Relaxed crystal structures

V(BF4)2 (C2/m), relaxed in r2SCAN+U+rVV10:
{"group": "C2/m", "cell": {"a": 9.36, "b": 5.703, "c": 4.84, "beta": 102.56}, "sites": [["V", "2a", 0, 0, 0], ["B", "4i", 0.1997, 0, 0.6707], ["F", "4i", 0.1616, 0, 0.3708], ["F", "4i", 0.3462, 0, 0.7625], ["F", "8j", 0.13, 0.1951, 0.7719]]}

NbVCl6 (P-31m), relaxed in r2SCAN+U+rVV10:
{"group": "P-31m", "cell": {"a": 6.197, "c": 5.885}, "sites": [["Nb", "1a", 0, 0, 0], ["V", "1b", 0, 0, 0.5], ["Cl", "6k", 0.315, 0, 0.2435]]}

NbVCl6 (P2/m), relaxed in r2SCAN+U+rVV10:
{"group": "P2/m", "cell": {"a": 6.111, "b": 10.311, "c": 6.25, "beta": 107.69}, "sites": [["Nb", "2i", 0, 0.1376, 0], ["V", "2j", 0.5, 0.3348, 0], ["Cl", "2m", 0.2567, 0, 0.2775], ["Cl", "2n", 0.7167, 0.5, 0.2349], ["Cl", "4o", 0.2417, 0.3165, 0.2266], ["Cl", "4o", 0.749, 0.1618, 0.2307]]}

MnIn2I8 (C2/c), relaxed in r2SCAN+U+rVV10:
{"group": "C2/c", "cell": {"a": 20.3, "b": 8.65, "c": 13.988, "beta": 133.05}, "sites": [["Mn", "4e", 0, -0.0075, 0.25], ["In", "8f", 0.0862, 0.2596, 0.5331], ["I", "8f", 0.0842, 0.2284, 0.2126], ["I", "8f", 0.0881, 0.2657, 0.7318], ["I", "8f", 0.1593, -0.0079, 0.5288], ["I", "8f", 0.1743, 0.5127, 0.5602]]}
